Relaxed point defects in Al4Ga2O9 (C2/m)

Each is one defect in a periodic cell, named by the atoms that it adds and removes. Nearby atoms may have rearranged, and its site needn't be the most stable one. Unless it was free, the lattice is the bulk crystal's, which may come from another functional.

O in place of one Al atom (Al31Ga16O73, charge -3), loosely relaxed in r2SCAN:
120
Lattice="-1.3891 8.8186 5.5172 -1.3891 -8.8186 5.5172 10.5513 0 5.5038" pbc="T T T"
O -0.283 -1.347 1.34
O -0.251 1.426 1.353
Al 0.856 0.067 1.691
O 2.804 0.962 2.229
O 1.034 -2.915 3.393
O 0.906 -0.04 3.446
O 1.068 2.941 3.423
Ga 3.871 1.567 3.638
Ga 3.878 -1.42 3.835
O -1.018 -4.394 4.139
O 4.937 0.069 4.106
Al 0.859 -4.446 4.544
Al 0.725 -1.477 4.53
Al 6.737 0.031 4.509
Al 0.757 1.456 4.518
Al 0.773 4.407 4.516
O 2.613 -4.161 5.04
O 2.559 -1.384 5.145
O 8.595 0.02 5.129
O 2.586 1.501 5.136
O 2.61 4.407 5.159
O 0.505 -5.894 5.661
O 0.587 -2.885 5.826
O 6.602 -1.429 5.835
O 6.623 1.475 5.839
O 0.618 2.95 5.843
O 0.596 5.829 5.848
O 0.561 0.046 5.914
Al 2.406 -3.002 6.52
Al 8.448 -1.415 6.507
Al 2.425 0.036 6.461
Al 8.48 1.464 6.509
Al 2.455 2.96 6.493
Al 2.43 5.839 6.489
O 4.264 0.019 6.79
O 4.286 5.805 6.848
O 4.389 -5.815 6.853
O -1.715 -4.436 6.85
O 4.273 -2.969 6.87
O 4.291 3.007 6.867
Ga -0.535 -5.894 7.124
Ga 5.26 -1.461 7.144
Al -0.751 0.002 7.123
Ga 5.274 1.495 7.126
Ga -0.719 2.946 7.13
Ga -0.734 5.925 7.143
Al 5.267 -4.358 7.192
Ga -0.69 -2.946 7.155
Al 5.282 4.408 7.157
O 3.055 -6.585 7.328
O 8.059 -2.9 7.598
O 2.132 -1.402 7.577
O 2.154 1.501 7.588
O 8.056 2.926 7.606
O 2.091 7.27 7.573
O 8.082 0.024 7.662
O 2.136 4.403 7.668
O 1.895 -4.068 7.847
O -0.373 -0.039 8.809
O 5.701 -7.326 8.918
O 5.698 -4.384 8.896
O -0.404 -2.929 8.943
O 5.732 -1.468 8.915
O 5.698 1.501 8.914
O -0.224 2.928 8.866
O 5.684 4.428 8.883
O 5.715 7.366 8.91
Ga 8.53 -5.886 9.401
Al 2.517 -4.349 9.403
Ga 8.486 -2.937 9.38
Ga 2.506 -1.474 9.355
Al 8.499 0.007 9.378
Ga 2.501 1.485 9.391
Ga 8.462 2.924 9.384
Al 2.51 4.461 9.404
Ga 8.474 5.87 9.378
O 3.557 -2.951 9.745
O 9.423 -1.424 9.724
O 3.586 0.001 9.664
O 9.446 1.434 9.717
O 3.5 3.017 9.701
O 9.484 4.392 9.715
O 3.539 5.886 9.674
O 3.506 -5.769 9.762
Al 5.331 -5.855 10.033
Al 5.355 -2.937 10.041
Al -0.66 -1.453 9.998
Al 5.372 0.011 10.017
Al -0.592 1.462 10.019
Al 5.312 2.966 10.028
Al 5.337 5.902 10.023
O 1.143 1.171 10.523
O 7.191 0.015 10.639
O 7.171 -5.87 10.689
O 7.157 -2.955 10.695
O 1.173 -1.558 10.651
O 7.116 2.961 10.691
O 7.14 5.885 10.691
O -0.868 -0.111 11.277
O 5.186 -4.408 11.418
O 5.224 -1.458 11.364
O 5.196 1.453 11.358
O 5.146 4.431 11.417
Al 7.031 -4.422 12.019
Al 7.02 -1.459 12.025
Al 0.962 0.028 11.968
Al 6.994 1.467 12.032
Al 6.978 4.422 12.025
O 8.825 -1.431 12.336
O 2.816 -0.054 12.318
O 8.814 1.435 12.336
O 8.785 4.424 12.328
Ga 3.864 -1.498 12.653
Ga 3.838 1.42 12.668
O 6.663 -2.946 13.12
O 6.658 2.946 13.135
O 6.673 -0.002 13.17
Al 7.098 -0.002 14.891
O 8.093 1.401 15.137
O 8.037 -1.436 15.185

O in place of one Al atom (Al31Ga16O73, charge -5), loosely relaxed in r2SCAN:
120
Lattice="-1.3891 8.8186 5.5172 -1.3891 -8.8186 5.5172 10.5513 0 5.5038" pbc="T T T"
O -0.286 1.421 1.339
O -0.311 -1.397 1.42
Al 0.711 0.021 1.696
O 1.05 -2.923 3.39
O 1.016 -0.052 3.421
O 1.001 2.756 3.452
Ga 3.95 -1.487 3.828
Ga 3.87 1.469 3.834
O -0.996 -4.384 4.156
O 4.973 -0.001 4.197
O -1.024 4.272 4.307
Al 0.88 4.436 4.308
Al 0.895 -4.441 4.545
Al 0.76 -1.502 4.529
Al 6.766 0.005 4.51
Al 0.732 1.39 4.584
O 2.684 -4.155 4.927
O 2.604 -1.399 5.127
O 8.569 0.096 5.14
O 2.585 1.419 5.215
O 2.608 4.34 5.223
O 0.552 -5.87 5.708
O 0.698 -2.933 5.834
O 6.701 -1.421 5.8
O 6.594 1.501 5.842
O 0.581 -0.031 5.928
O 0.631 2.83 5.896
O 0.605 5.847 5.883
Al 2.573 -2.959 6.379
Al 8.475 -1.466 6.453
Al 2.46 0 6.51
Al 8.443 1.468 6.489
Al 2.426 2.93 6.516
Al 2.415 5.811 6.477
O 4.526 -5.954 6.581
O 4.454 -2.849 6.567
O -1.652 -1.487 6.775
O 4.298 -0.008 6.845
O -1.712 1.389 6.838
O 4.281 2.983 6.825
O 4.272 5.809 6.826
O -1.682 -4.45 6.854
Ga 5.404 -1.459 7.126
Al -0.744 -0.051 7.148
Ga -0.716 2.915 7.133
Al 5.259 4.398 7.105
Ga -0.733 5.866 7.148
Ga -0.539 -5.906 7.151
Ga 5.273 1.493 7.162
Al 4.631 -4.445 7.31
Ga -0.523 -3.026 7.267
O 2.884 -4.28 7.553
O 8.054 -2.913 7.587
O 2.161 -1.478 7.575
O 8.072 -0.004 7.641
O 8.085 2.915 7.593
O 2.119 7.281 7.573
O 1.817 -7.623 7.739
O 2.165 1.447 7.65
O 2.125 4.383 7.664
O 0.722 -3.965 8.444
O 5.772 4.387 8.778
O 5.703 -7.346 8.935
O 5.546 -4.402 8.857
O 5.704 -1.504 8.928
O -0.404 -0.01 8.861
O 5.74 1.462 8.925
O -0.223 2.925 8.882
O 5.771 7.364 8.896
O -1.112 -2.728 9.005
Al 2.333 -4.365 9.199
Ga 8.516 -5.845 9.375
Ga 8.493 -2.945 9.365
Ga 2.492 -1.487 9.375
Al 8.484 -0.049 9.357
Ga 8.496 2.874 9.372
Al 2.611 4.434 9.354
Ga 8.791 5.906 9.358
Ga 2.531 1.485 9.463
O 3.644 5.851 9.543
O 3.584 2.987 9.562
O 3.432 -5.808 9.657
O 9.471 -1.442 9.681
O 3.582 -0.027 9.71
O 9.444 1.345 9.715
O 3.457 -2.997 9.759
Al 5.277 -5.855 10.005
Al 5.289 -2.979 10.029
Al 5.388 -0.023 10.034
Al 5.364 2.988 10.036
Al 5.457 5.827 9.986
Al -0.768 -1.358 10.104
Al -0.585 1.511 10.056
O 1.103 -1.569 10.611
O 7.22 -0.076 10.63
O 1.15 1.194 10.584
O 7.278 5.899 10.647
O 7.151 -5.844 10.663
O 7.146 -2.994 10.662
O 7.178 2.879 10.681
O 5.273 4.433 11.237
O 5.282 1.36 11.341
O 5.175 -4.42 11.394
O 5.233 -1.505 11.372
O -0.848 -0.031 11.417
Al 7.063 -4.42 12.017
Al 7.079 -1.505 12.013
Al 0.999 0.045 12.035
Al 7.035 1.445 12.005
Al 6.948 4.416 11.981
O 2.842 -0.03 12.368
O 8.766 4.385 12.377
Ga 3.87 -1.503 12.659
Ga 3.938 1.443 12.654
O 6.752 -2.951 13.139
O 6.665 2.918 13.114
O 6.719 -0.022 13.155
Al 7.037 0.091 14.886
O 8.088 1.455 15.155
O 7.923 -1.24 15.443

O in place of one Al atom (Al31Ga16O73, charge -2, atomic moments summing to 0.9 μB), loosely relaxed in r2SCAN:
120
Lattice="-1.3891 8.8186 5.5172 -1.3891 -8.8186 5.5172 10.5513 0 5.5038" pbc="T T T"
O 1.198 -0.094 2.257
O 1.112 -2.923 3.428
O 1.111 2.922 3.418
O 1.176 -0.016 3.629
Ga 3.897 -1.488 3.882
Ga 3.896 1.488 3.878
O -1.034 -4.398 4.197
O 4.919 0.001 4.193
O -1.033 4.398 4.195
Al 0.784 -4.431 4.52
Al 6.748 0.002 4.477
Al 0.784 4.429 4.519
Al 0.736 -1.548 4.605
Al 0.735 1.543 4.588
O 2.621 -4.392 5.145
O 8.521 0.001 5.079
O 2.621 4.392 5.143
O 2.587 -1.487 5.219
O 2.581 1.482 5.21
O 6.569 -1.472 5.813
O 6.571 1.474 5.813
O 0.637 -5.864 5.858
O 0.621 -2.959 5.88
O 0.588 0 5.905
O 0.621 2.959 5.873
O 0.64 5.869 5.859
Al 2.428 -5.866 6.506
Al 2.456 -2.96 6.531
Al 8.359 -1.446 6.509
Al 2.419 0 6.528
Al 8.364 1.452 6.51
Al 2.453 2.959 6.527
Al 2.431 5.866 6.506
O 10.052 -1.485 6.743
O 10.053 1.491 6.75
O 4.266 -5.806 6.839
O 4.285 -2.993 6.849
O -1.696 -1.433 6.821
O 4.241 0.002 6.846
O -1.694 1.441 6.821
O 4.284 2.993 6.846
O 4.269 5.805 6.837
Ga -0.742 -6.07 7.138
Al 5.276 -4.407 7.142
Al -0.731 0.004 7.123
Al 5.276 4.406 7.142
Ga -0.728 6.088 7.149
Ga -0.746 -2.981 7.174
Ga 5.279 -1.479 7.154
Ga 5.281 1.481 7.154
Ga -0.745 2.991 7.172
O 2.116 -7.331 7.62
O 7.925 -2.955 7.614
O 2.123 -1.483 7.625
O 2.123 1.484 7.622
O 7.92 2.961 7.614
O 2.133 7.329 7.62
O 2.124 -4.402 7.675
O 7.93 0.001 7.667
O 2.124 4.402 7.674
O -0.224 0.001 8.776
O 5.643 -7.333 8.89
O 5.654 -4.406 8.859
O -0.266 -2.93 8.931
O 5.68 -1.481 8.933
O 5.681 1.485 8.933
O -0.265 2.931 8.93
O 5.654 4.408 8.86
O 5.642 7.335 8.891
Al 8.497 -0.001 9.335
Ga 8.488 -5.894 9.416
Al 2.515 -4.402 9.393
Ga 8.476 -2.927 9.355
Ga 2.546 -1.483 9.398
Ga 2.544 1.486 9.396
Ga 8.476 2.927 9.352
Al 2.515 4.403 9.393
Ga 8.488 5.895 9.415
O -2.428 -1.428 9.646
O -2.428 1.429 9.647
O 3.501 -5.817 9.697
O 3.53 -3.003 9.69
O 9.486 -1.415 9.672
O 3.574 0.002 9.7
O 9.486 1.414 9.671
O 3.53 3.004 9.69
O 3.502 5.817 9.698
Al 5.329 -5.858 9.999
Al 5.353 -2.96 10.028
Al -0.598 -1.409 10.028
Al 5.391 0.002 10.037
Al -0.599 1.41 10.029
Al 5.354 2.963 10.028
Al 5.33 5.86 10
O 7.093 -5.82 10.647
O 7.212 0.001 10.645
O 7.095 5.824 10.648
O 7.154 -2.943 10.687
O 1.246 -1.538 10.688
O 1.244 1.54 10.688
O 7.157 2.947 10.687
O -0.639 -0.001 11.174
O 5.154 -4.38 11.385
O 5.213 -1.451 11.37
O 5.215 1.456 11.369
O 5.155 4.382 11.386
Al 7.001 -4.42 12.022
Al 0.953 0 12.007
Al 7.005 4.425 12.023
Al 7.023 -1.456 12.05
Al 7.025 1.462 12.051
O 2.809 0.002 12.319
O 8.807 -4.463 12.37
O 8.812 4.476 12.371
Ga 3.836 -1.477 12.634
Ga 3.839 1.479 12.633
O 6.676 -2.934 13.137
O 6.679 2.94 13.138
O 6.715 0.003 13.208
Al 7.132 0.001 14.975

O in place of one Al atom (Al31Ga16O73, charge -4, atomic moments summing to 0.9 μB), loosely relaxed in r2SCAN:
120
Lattice="-1.3891 8.8186 5.5172 -1.3891 -8.8186 5.5172 10.5513 0 5.5038" pbc="T T T"
O -0.302 -1.378 1.348
O -0.227 1.457 1.351
Al 0.75 0.041 1.677
O 1.029 -2.912 3.392
O 0.966 -0.04 3.425
O 0.824 2.842 3.525
Ga 3.934 -1.462 3.826
Ga 3.84 1.464 3.789
O -0.996 -4.391 4.142
O 4.966 0.018 4.179
Al 0.891 -4.459 4.535
Al 0.739 -1.488 4.526
Al 6.781 0.024 4.513
Al 0.755 4.387 4.54
Al 0.701 1.401 4.58
O 2.668 -4.13 4.93
O 2.587 -1.368 5.128
O 8.631 0.048 5.137
O 2.589 4.384 5.145
O 2.551 1.465 5.192
O 0.52 -5.907 5.623
O 6.683 -1.386 5.822
O 6.634 1.489 5.838
O 0.687 -2.91 5.856
O 0.563 -0.003 5.932
O 0.6 2.924 5.904
O 0.591 5.828 5.878
Al 2.588 -2.889 6.346
O 4.473 -2.79 6.515
Al 8.453 -1.432 6.495
Al 2.442 0.036 6.516
Al 8.508 1.48 6.5
Al 2.44 2.945 6.505
Al 2.44 5.837 6.474
O 4.399 -5.953 6.658
O -1.684 -1.496 6.843
O 4.282 0.045 6.835
O 4.295 3.007 6.819
O -1.672 -4.466 6.854
O 4.283 5.814 6.858
Ga 5.375 -1.399 7.146
Ga 5.302 1.52 7.146
Ga -0.758 2.922 7.148
Al 5.283 4.413 7.135
Ga -0.751 5.887 7.148
Ga -0.366 -5.873 7.205
Al 4.848 -4.404 7.165
Ga -0.597 -3.024 7.199
Al -0.752 -0.048 7.154
O 2.979 -4.089 7.592
O 8.049 -2.896 7.606
O 2.165 -1.45 7.587
O 2.151 1.484 7.637
O 8.089 2.92 7.608
O 2.14 4.396 7.63
O 2.083 7.278 7.583
O 1.692 -7.661 7.724
O 8.097 0.017 7.658
O 1.028 -4.679 8.027
O 5.574 -4.389 8.834
O -0.36 -0.044 8.847
O 5.741 4.404 8.845
O 5.729 -7.347 8.93
O 5.691 -1.49 8.936
O 5.731 1.479 8.926
O -0.197 2.919 8.858
O 5.762 7.358 8.918
O -0.44 -2.894 9.004
Al 2.417 -4.427 9.226
Al 2.575 4.44 9.333
Ga 8.553 -5.888 9.413
Ga 8.489 -2.952 9.381
Ga 2.521 -1.485 9.388
Al 8.47 -0.032 9.38
Ga 8.501 2.909 9.387
Ga 8.473 5.877 9.374
Ga 2.51 1.494 9.455
O 3.604 5.859 9.538
O 3.455 -5.851 9.641
O 3.555 3.004 9.592
O 9.446 -1.436 9.715
O 3.579 -0.006 9.713
O 3.46 -3.003 9.806
O 9.403 1.371 9.771
O 9.463 4.406 9.767
Al 5.306 -5.857 9.984
Al 5.289 -2.985 10.028
Al 5.374 -0.009 10.042
Al -0.578 1.476 10.033
Al 5.362 5.858 10.034
Al -0.672 -1.439 10.053
Al 5.339 2.974 10.053
O 7.199 -0.062 10.648
O 1.146 1.19 10.584
O 7.175 -5.856 10.673
O 7.143 -2.985 10.674
O 1.167 -1.537 10.676
O 7.149 2.931 10.699
O 7.16 5.889 10.698
O 5.178 -4.438 11.389
O 5.216 -1.49 11.374
O -0.858 -0.092 11.359
O 5.256 1.395 11.35
O 5.152 4.426 11.361
Al 7.076 -4.44 12.009
Al 7.044 -1.501 12.014
Al 0.981 0.023 12.009
Al 7.011 1.445 12.033
Al 6.913 4.404 12.04
O 2.818 -0.021 12.4
O 8.82 1.387 12.358
O 8.749 4.404 12.358
Ga 3.864 -1.486 12.672
Ga 3.895 1.462 12.661
O 6.686 -2.972 13.111
O 6.668 2.913 13.149
O 6.699 -0.039 13.164
Al 7.104 0.001 14.883
O 8.11 1.391 15.13
O 8.034 -1.425 15.219

Ga in place of one O atom (Al32Ga17O71, charge +1), loosely relaxed in r2SCAN:
120
Lattice="-1.3891 8.8186 5.5172 -1.3891 -8.8186 5.5172 10.5513 0 5.5038" pbc="T T T"
O -0.339 -1.387 1.36
Al 0.65 0.036 1.652
O 1.109 -2.929 3.42
O 1.084 0.023 3.388
Ga 3.895 -1.452 3.915
Ga 3.888 1.539 3.981
O -1.035 -4.418 4.128
O -0.96 4.387 4.131
O 4.916 0.04 4.196
O -1.017 1.426 4.155
Al 0.787 -4.431 4.458
Al 0.745 -1.5 4.541
Al 6.743 0 4.502
Al 0.736 1.299 4.707
Al 0.766 4.563 4.705
O 2.629 -4.405 5.138
O 8.552 -0.025 5.123
O 2.547 -1.48 5.212
O 2.555 1.353 5.322
O 2.609 4.506 5.255
O 0.645 -5.878 5.658
O 6.579 -1.476 5.842
O 6.581 1.451 5.841
O 0.635 2.944 5.765
O 0.614 -2.986 5.866
O 0.595 5.929 5.916
O 0.545 -0.06 5.951
Al 2.497 -5.875 6.367
Al 2.415 -2.958 6.515
Al 8.385 -1.449 6.509
Al 8.343 1.436 6.502
Al 2.411 -0.042 6.595
Al 2.436 2.944 6.58
Al 2.442 5.902 6.591
O 10.14 1.367 6.733
O 4.269 -5.826 6.836
O -1.703 1.4 6.812
Ga -0.879 -5.877 6.855
O 4.231 -3.018 6.869
O -1.729 -1.45 6.88
O 4.221 -0.024 6.878
O 4.255 2.991 6.859
O 4.263 5.844 6.877
Al 5.265 -4.412 7.147
Ga 5.253 1.468 7.148
Ga -0.737 2.925 7.097
Ga -0.73 -2.967 7.175
Ga 5.255 -1.505 7.152
Al -0.765 -0.032 7.191
Al 5.249 4.417 7.157
Ga -0.775 5.915 7.189
O 2.05 -7.268 7.611
O 8.068 -2.931 7.607
O 8.048 2.932 7.603
O 2.056 -4.489 7.695
O 2.065 -1.52 7.658
O 8.04 -0.003 7.676
O 2.048 1.47 7.665
O 2.079 4.412 7.701
O 2.071 7.375 7.656
Ga 0.691 -5.903 8.45
O -0.245 2.933 8.832
O 5.706 -7.342 8.914
O 5.687 -4.404 8.86
O 5.679 -1.486 8.922
O -0.311 -0.005 8.887
O 5.679 1.478 8.92
O 5.661 4.412 8.87
O 5.666 7.35 8.922
O -0.28 -2.94 8.962
Ga 8.452 -5.891 9.348
Ga 8.461 -2.931 9.396
Ga 2.503 -1.498 9.434
Al 8.495 0.001 9.381
Ga 2.548 1.47 9.411
Ga 8.493 2.926 9.37
Al 2.537 4.421 9.401
Ga 8.493 5.877 9.385
Al 2.518 -4.449 9.484
O 3.581 -5.817 9.743
O 3.497 -3.014 9.703
O 9.48 -1.421 9.7
O 3.549 -0.022 9.717
O 3.514 2.998 9.703
O 3.501 5.847 9.706
Al 5.373 -5.864 10.008
Al 5.329 -2.949 10.013
Al 5.371 -0.005 10.022
Al -0.629 1.478 9.969
Al 5.347 2.955 10.016
Al 5.338 5.872 10.015
Al -0.647 -1.416 10.06
O 7.205 0.007 10.644
O 7.136 -5.87 10.674
O 7.111 -2.92 10.679
O 1.158 -1.445 10.727
O 1.193 1.45 10.685
O 7.163 2.949 10.669
O 7.155 5.865 10.681
O 5.206 1.462 11.349
O 5.144 -4.397 11.404
O 5.192 -1.444 11.36
O -0.826 0.029 11.424
O 5.157 4.413 11.392
Al 6.92 -4.387 12.012
Al 6.996 -1.462 12.03
Al 0.996 0.005 12.029
Al 7.008 1.445 12.011
Al 6.979 4.417 12.004
O 8.712 -4.342 12.208
O 8.814 4.417 12.279
O 2.806 0.024 12.375
Ga 3.864 -1.456 12.665
Ga 3.882 1.48 12.662
O 6.627 -2.928 13.142
O 6.667 2.93 13.091
O 6.687 -0.001 13.178
Al 7.076 -0.003 14.906
O 8.084 -1.418 15.22
O 8.081 1.422 15.16

Ga in place of one O atom (Al32Ga17O71, charge +3), loosely relaxed in r2SCAN:
120
Lattice="-1.3891 8.8186 5.5172 -1.3891 -8.8186 5.5172 10.5513 0 5.5038" pbc="T T T"
O -0.325 -1.389 1.368
Al 0.649 0.04 1.673
O 1.074 -2.962 3.433
O 1.076 -0.009 3.396
Ga 3.901 -1.472 3.912
Ga 3.967 1.462 3.959
O 4.971 -0.007 4.194
O -1.042 1.407 4.175
O -0.99 4.41 4.178
Al 0.82 -4.411 4.511
Al 0.747 -1.501 4.535
Al 6.788 -0.014 4.526
Al 0.709 1.313 4.656
Al 0.75 4.547 4.652
O 2.59 4.392 5.118
O 2.633 -4.432 5.162
O 2.548 -1.484 5.207
O 8.581 -0.002 5.179
O 2.542 1.461 5.166
O 6.592 1.469 5.846
O 0.618 2.941 5.758
Ga -1.312 -5.884 5.926
O 0.591 -5.869 5.91
O 0.614 -3.013 5.877
O 6.597 -1.476 5.862
O 0.566 -0.04 5.939
O 0.617 5.912 5.904
Al 2.622 -5.866 6.421
Al 2.433 -2.949 6.529
Al 8.395 -1.477 6.543
Al 2.437 2.953 6.515
Al 2.401 -0.036 6.565
Al 8.327 1.392 6.6
Al 2.426 5.913 6.582
O 4.21 -0.013 6.831
O 4.25 2.994 6.826
O 4.245 5.842 6.842
O 4.347 -5.828 6.883
O 4.247 -3.031 6.895
O -1.714 -1.442 6.891
O -1.692 1.419 6.861
O 10.179 1.444 6.888
Ga 5.241 1.475 7.147
Ga -0.695 2.926 7.148
Al 5.331 -4.398 7.163
Ga -0.736 -2.967 7.186
Ga 5.251 -1.493 7.155
Al -0.745 -0.022 7.192
Al 5.234 4.417 7.153
Ga -0.757 5.909 7.18
O 8.095 -2.979 7.641
O 2.055 1.48 7.614
O 7.998 2.927 7.611
O 2.029 -7.226 7.674
O 2.053 -4.52 7.719
O 2.063 -1.516 7.653
O 8.047 -0.037 7.711
O 2.078 4.411 7.664
O 2.058 7.386 7.659
Ga 0.454 -5.881 8.037
O 5.781 -7.313 8.949
O 5.75 -4.43 8.897
O 5.701 -1.487 8.927
O -0.322 0.026 8.904
O 5.676 1.465 8.909
O -0.282 2.928 8.944
O 5.656 4.42 8.857
O 5.698 7.348 8.927
O -0.283 -2.912 8.964
Ga 8.224 -5.898 9.137
Ga 8.466 -2.965 9.43
Ga 2.507 -1.49 9.429
Al 8.499 -0.029 9.412
Ga 2.541 1.473 9.383
Ga 8.522 2.929 9.352
Al 2.538 4.41 9.378
Ga 8.509 5.913 9.416
Al 2.566 -4.399 9.456
O 3.54 -5.826 9.707
O 3.535 -2.991 9.701
O 9.48 -1.458 9.724
O 3.538 -0.014 9.714
O 3.508 2.991 9.695
O 3.498 5.835 9.699
O 9.439 -4.559 9.795
Al 5.363 -2.938 10.037
Al 5.364 -0.007 10.021
Al -0.59 1.449 10.022
Al 5.351 2.954 9.992
Al 5.336 5.869 10.015
Al 5.338 -5.862 10.066
Al -0.637 -1.419 10.056
O 7.175 2.95 10.631
O 7.234 -5.867 10.728
O 7.143 -2.948 10.738
O 1.161 -1.436 10.731
O 7.214 -0.007 10.666
O 1.199 1.486 10.725
O 7.17 5.88 10.701
O 5.218 1.44 11.324
O 5.152 -4.415 11.407
O 5.206 -1.446 11.377
O -0.823 0.069 11.434
O 5.171 4.436 11.365
Al 7.039 1.429 11.939
Al 7.008 4.431 11.934
Al 1.011 0.01 12.05
Al 6.91 -4.35 12.11
Al 7.005 -1.438 12.065
O 8.745 -4.429 12.424
O 2.815 0.044 12.413
O 8.816 4.397 12.355
Ga 3.859 -1.461 12.672
Ga 3.954 1.465 12.682
O 6.597 2.928 12.944
O 6.633 -2.894 13.181
O 6.717 0.047 13.21
Al 7.083 0.026 14.943
O 8.097 -1.377 15.243
O 8.013 1.549 15.295

Ga in place of one O atom (Al32Ga17O71, charge +5), loosely relaxed in r2SCAN:
120
Lattice="-1.3891 8.8186 5.5172 -1.3891 -8.8186 5.5172 10.5513 0 5.5038" pbc="T T T"
O -0.31 1.447 1.389
Al 0.686 0.003 1.631
O 1.124 -2.919 3.363
O 1.232 0.066 3.357
O 1.172 2.92 3.467
Ga 3.381 1.125 3.741
Ga 3.963 -1.516 3.902
O -1.032 -1.383 4.147
O -1.039 4.398 4.136
O -1.006 -4.388 4.222
O 4.848 0.082 4.165
Al 0.829 -4.416 4.463
Al 0.796 -1.463 4.489
Al 6.706 0.014 4.475
Al 0.687 1.436 4.577
Al 0.684 4.332 4.614
O 2.647 -4.424 5.062
O 8.579 0.018 5.11
O 2.621 4.368 5.131
O 2.599 -1.454 5.188
O 2.47 1.435 5.252
O 0.647 -5.903 5.776
O 0.682 -2.927 5.774
O 6.569 -1.422 5.812
O 6.627 1.549 5.793
Ga 4.504 4.532 5.765
O 0.587 5.851 5.812
O 0.549 -0.048 5.894
O 0.556 2.926 5.865
Al 2.455 -5.875 6.412
Al 2.5 -2.966 6.389
Al 8.38 -1.442 6.493
Al 8.446 1.397 6.478
Al 2.377 -0.055 6.566
Al 2.328 2.867 6.576
O 4.194 2.928 6.578
Al 2.287 5.945 6.644
O 4.241 -5.843 6.841
O 4.27 -3.01 6.846
O 10.216 -1.389 6.826
O -1.52 -4.42 6.949
O 4.2 -0.002 6.857
O 4.122 5.896 6.876
Al 5.233 -4.436 7.135
Ga -0.563 -2.886 7.108
Ga 5.243 -1.48 7.114
Ga 5.232 1.493 7.08
Ga -0.772 5.891 7.135
Ga -0.539 -5.957 7.185
Al -0.755 -0.037 7.15
Ga -0.801 2.905 7.154
O 2.044 -7.304 7.545
O 2.034 -4.438 7.492
O 8.012 -2.918 7.596
O 8.041 0.024 7.641
O 7.98 3.097 7.584
O 2.064 4.385 7.638
Al 6.686 4.369 7.586
O 2.089 -1.587 7.675
O 2.043 1.425 7.654
O 2.009 7.409 7.67
O 5.648 -7.324 8.889
O 5.59 -4.474 8.893
O -0.02 -3.052 8.915
O 5.639 -1.521 8.902
O -0.286 -0.056 8.852
O 5.716 1.505 8.855
O -0.313 2.905 8.893
O 5.663 7.343 8.909
Al 1.647 -3.836 9.017
O 5.724 4.405 8.957
Ga 8.661 -5.917 9.318
Ga 8.57 -2.905 9.317
Al 2.555 4.385 9.334
Ga 2.554 -1.41 9.45
Al 8.466 -0.016 9.355
Ga 2.532 1.481 9.403
Ga 8.483 2.901 9.437
Ga 8.478 5.883 9.442
O 9.467 1.401 9.639
O 3.541 2.979 9.643
O 3.279 -3.18 9.682
O 3.591 0.016 9.719
O -2.435 1.345 9.685
O 3.529 5.796 9.683
Al 5.64 -5.923 9.989
Al 5.395 -2.963 9.958
Al 5.394 0.01 9.967
Al -0.611 1.427 9.993
Al 5.327 2.92 10.046
Al -0.621 -1.429 10.052
Al 5.32 5.887 10.053
O 7.177 -0.063 10.621
O 7.307 -5.852 10.695
O 7.206 -3.006 10.663
O 1.165 -1.475 10.707
O 1.189 1.434 10.671
O 7.141 2.922 10.695
O 7.13 5.891 10.693
O 5.04 -4.465 11.312
O 5.186 -1.594 11.337
O 5.209 1.429 11.334
O -0.816 -0.019 11.386
O 5.149 4.393 11.411
Al 7.445 -4.41 11.83
Al 6.995 -1.462 11.975
Al 1.019 0.003 11.99
Al 6.984 1.427 12.031
Al 6.945 4.4 12.025
O 2.818 -0.014 12.341
O 8.804 1.37 12.328
O 8.763 4.407 12.318
O 8.815 -1.501 12.389
Ga 3.845 1.462 12.615
Ga 3.848 -1.49 12.657
O 6.566 -3.14 13.105
O 6.646 2.908 13.135
O 6.651 -0.071 13.157
Al 7.093 -0.04 14.875
O 8.123 -1.467 15.131
